Relaxed structures: Ba2TaAs3

One point defect at a time was put into Ba2TaAs3: Ba vacancy; As-on-Ta antisite; Cu interstitial. The perfect cell has 24 atoms. Its lattice was held, and the atoms relaxed.

Ba2TaAs3 (Cmcm), relaxed in PBEsol:
{"group": "Cmcm", "cell": {"a": 12.827, "b": 9.044, "c": 5.685}, "sites": [["As", "4c", 0, 0.1444, 0.25], ["As", "8e", 0.1578, 0.5, 0], ["Ba", "8g", 0.1448, 0.17, 0.75], ["Ta", "4c", 0, 0.4156, 0.25]]}

Ba2TaAs3 (Cmcm), relaxed in r2SCAN+D3(BJ)-ATM:
{"group": "Cmcm", "cell": {"a": 12.891, "b": 9.136, "c": 5.757}, "sites": [["As", "4c", 0, 0.1462, 0.25], ["As", "8e", 0.1553, 0.5, 0], ["Ba", "8g", 0.1461, 0.169, 0.75], ["Ta", "4c", 0, 0.4153, 0.25]]}

A neutral Ba vacancy in Ba2TaAs3 (Cmcm), 24-atom cell, relaxed in r2SCAN:
23
Lattice="0 -9.1789 0 6.4833 4.5894 5.7835 -6.4833 -4.5894 5.7835" pbc="T T T"
Ta 0.061 -3.781 1.446
As -0.051 -1.332 1.446
As -1.944 -4.667 2.808
As 2.076 -4.452 2.885
Ba -2.181 -1.693 4.122
As 0.177 -7.801 4.194
Ba -4.699 -6.003 4.197
Ta 0.083 -5.371 4.278
Ba 1.785 -1.414 4.478
Ba 4.302 2.896 4.553
As -1.989 -4.733 5.663
As -4.408 -9.042 5.79
As 1.918 -4.462 5.822
As 4.54 -0.077 5.867
Ba -4.341 -12.144 7.229
Ba -1.488 -7.674 7.229
Ta -0.155 -3.865 7.229
Ba 4.686 -3.084 7.229
As -0.431 -1.463 7.229
As 1.918 -4.462 8.637
As -1.989 -4.733 8.795
Ta 0.083 -5.371 10.181
As 0.177 -7.801 10.264

A neutral Ba vacancy in Ba2TaAs3 (Cmcm), 24-atom cell, relaxed in PBEsol:
23
Lattice="0 -9.044 0 6.4136 4.522 5.6849 -6.4136 -4.522 5.6849" pbc="T T T"
Ta 0.052 -3.728 1.421
As -0.01 -1.278 1.421
As -1.967 -4.568 2.78
As 2.071 -4.401 2.849
As 0.106 -7.734 4.134
Ba -4.639 -5.939 4.129
Ba -2.075 -1.634 4.092
Ta 0.065 -5.304 4.221
Ba 1.775 -1.417 4.399
Ba 4.339 2.888 4.436
As -2.004 -4.644 5.59
As -4.342 -8.923 5.678
As 1.947 -4.445 5.729
As 4.446 -0.046 5.747
Ba -4.353 -11.961 7.106
Ba -1.507 -7.552 7.106
Ta -0.121 -3.803 7.106
Ba 4.616 -3.006 7.106
As -0.365 -1.4 7.106
As 1.947 -4.445 8.483
As -2.004 -4.644 8.622
Ta 0.065 -5.304 9.991
As 0.106 -7.734 10.078

A neutral Ba vacancy in Ba2TaAs3 (Cmcm), 24-atom cell, relaxed in r2SCAN+D3(BJ)-ATM:
23
Lattice="0 -9.1361 0 6.4454 4.5681 5.7569 -6.4454 -4.5681 5.7569" pbc="T T T"
Ta 0.061 -3.761 1.439
As -0.029 -1.315 1.439
As -1.949 -4.63 2.798
As 2.071 -4.438 2.877
Ba -2.136 -1.667 4.116
As 0.147 -7.78 4.182
Ba -4.664 -5.981 4.172
Ta 0.074 -5.353 4.262
Ba 1.782 -1.413 4.463
Ba 4.309 2.901 4.519
As -1.991 -4.702 5.643
As -4.375 -9.006 5.758
As 1.921 -4.464 5.799
As 4.497 -0.062 5.838
Ba -4.337 -12.092 7.196
Ba -1.493 -7.636 7.196
Ta -0.147 -3.845 7.196
Ba 4.646 -3.062 7.196
As -0.398 -1.444 7.196
As 1.921 -4.464 8.593
As -1.991 -4.702 8.75
Ta 0.074 -5.353 10.13
As 0.147 -7.78 10.21

A neutral As-on-Ta antisite in Ba2TaAs3 (Cmcm), 24-atom cell, relaxed in r2SCAN:
{"group": "Imm2", "cell": {"a": 11.567, "b": 12.967, "c": 9.179}, "sites": [["As", "2a", 0, 0, 0.2747], ["As", "2b", 0, 0.5, 0.1009], ["As", "2b", 0, 0.5, 0.7449], ["As", "4c", 0.2439, 0.5, 0.4692], ["As", "8e", 0.1206, 0.3246, 0.1265], ["As", "8e", 0.1346, 0.1469, 0.6236], ["Ba", "4d", 0, 0.1393, 0.9476], ["Ba", "4d", 0, 0.3468, 0.4545], ["Ba", "8e", 0.2377, 0.3581, 0.7959], ["Ta", "2a", 0, 0, 0.5406], ["Ta", "4c", 0.2231, 0.5, 0.2061]]}

A neutral As-on-Ta antisite in Ba2TaAs3 (Cmcm), 24-atom cell, relaxed in PBEsol:
{"group": "Imm2", "cell": {"a": 11.37, "b": 12.827, "c": 9.044}, "sites": [["As", "2a", 0, 0, 0.5081], ["As", "2a", 0, 0, 0.8263], ["As", "2b", 0, 0.5, 0.0229], ["As", "4c", 0.2411, 0, 0.2232], ["As", "8e", 0.1222, 0.1746, 0.8744], ["As", "8e", 0.1325, 0.3488, 0.3756], ["Ba", "4d", 0, 0.1518, 0.2041], ["Ba", "4d", 0, 0.3616, 0.699], ["Ba", "8e", 0.242, 0.1418, 0.5471], ["Ta", "2b", 0, 0.5, 0.2937], ["Ta", "4c", 0.2274, 0, 0.9541]]}

A neutral As-on-Ta antisite in Ba2TaAs3 (Cmcm), 24-atom cell, relaxed in r2SCAN+D3(BJ)-ATM:
{"group": "Imm2", "cell": {"a": 11.514, "b": 12.891, "c": 9.136}, "sites": [["As", "2a", 0, 0, 0.498], ["As", "2a", 0, 0, 0.849], ["As", "2b", 0, 0.5, 0.0236], ["As", "4c", 0.2434, 0, 0.2199], ["As", "8e", 0.1202, 0.1763, 0.8763], ["As", "8e", 0.1346, 0.3523, 0.3736], ["Ba", "4d", 0, 0.1531, 0.2052], ["Ba", "4d", 0, 0.3613, 0.697], ["Ba", "8e", 0.2381, 0.1418, 0.546], ["Ta", "2b", 0, 0.5, 0.2904], ["Ta", "4c", 0.2228, 0, 0.9556]]}

A neutral Cu interstitial in Ba2TaAs3 (Cmcm), 24-atom cell, relaxed in r2SCAN:
25
Lattice="0 -9.1789 0 6.4833 4.5894 5.7835 -6.4833 -4.5894 5.7835" pbc="T T T"
As 0.031 -1.351 1.429
Ta -0.008 -3.814 1.497
As -2.109 -4.533 2.899
As 2.017 -4.558 2.971
As -0.131 -7.746 4.338
Ba -4.555 -6.39 4.338
Ta -0.085 -5.279 4.338
Cu -3.973 -3.472 4.338
Ba 1.869 -1.541 4.338
Ba -1.775 -1.409 4.338
Ba 4.659 3.039 4.338
As 2.017 -4.558 5.704
As -2.109 -4.533 5.776
As 4.529 0.003 5.761
As -4.469 -9.259 5.893
Ba 1.875 -7.623 7.051
Ta -0.008 -3.814 7.178
Ba 4.579 -3.002 7.205
As 0.031 -1.351 7.246
Ba -1.904 -7.592 7.254
Ba -4.609 -12.212 7.408
As 2.014 -4.669 8.566
As -1.955 -4.586 8.698
As 0.123 -7.849 10.121
Ta 0.091 -5.345 10.121

A neutral Cu interstitial in Ba2TaAs3 (Cmcm), 24-atom cell, relaxed in PBEsol:
25
Lattice="0 -9.044 0 6.4136 4.522 5.6849 -6.4136 -4.522 5.6849" pbc="T T T"
As 0.049 -1.312 1.394
Ta 0.005 -3.768 1.451
As -2.112 -4.445 2.842
As 2.032 -4.5 2.904
As -0.136 -7.642 4.264
Ba -4.508 -6.281 4.264
Ta -0.08 -5.185 4.264
Cu -3.97 -3.323 4.264
Ba 1.841 -1.533 4.264
Ba -1.699 -1.404 4.264
Ba 4.623 2.973 4.264
As 2.032 -4.5 5.623
As -2.112 -4.445 5.686
As 4.436 -0.005 5.662
As -4.371 -9.145 5.766
Ba 1.825 -7.511 6.926
Ba -1.878 -7.472 7.12
Ta 0.005 -3.768 7.076
Ba 4.536 -2.95 7.092
As 0.049 -1.312 7.134
Ba -4.588 -12.033 7.286
As 2.043 -4.623 8.446
As -1.978 -4.527 8.55
As 0.064 -7.781 9.949
Ta 0.075 -5.287 9.949

A neutral Cu interstitial in Ba2TaAs3 (Cmcm), 24-atom cell, relaxed in r2SCAN+D3(BJ)-ATM:
25
Lattice="0 -9.1361 0 6.4454 4.5681 5.7569 -6.4454 -4.5681 5.7569" pbc="T T T"
As 0.038 -1.34 1.42
Ta -0.004 -3.798 1.492
As -2.11 -4.506 2.886
As 2.021 -4.538 2.96
As -0.136 -7.713 4.318
Ba -4.525 -6.36 4.318
Ta -0.085 -5.251 4.318
Cu -3.965 -3.432 4.318
Ba 1.859 -1.531 4.318
Ba -1.752 -1.403 4.318
Ba 4.639 3.02 4.318
As -2.11 -4.506 5.749
As 2.021 -4.538 5.676
As 4.491 0.002 5.738
As -4.429 -9.225 5.864
Ba 1.855 -7.589 7.012
Ta -0.004 -3.798 7.144
Ba -1.893 -7.556 7.218
Ba 4.553 -2.988 7.174
As 0.038 -1.34 7.215
Ba -4.59 -12.157 7.38
As 2.016 -4.656 8.528
As -1.954 -4.566 8.654
As 0.1 -7.822 10.075
Ta 0.089 -5.324 10.075
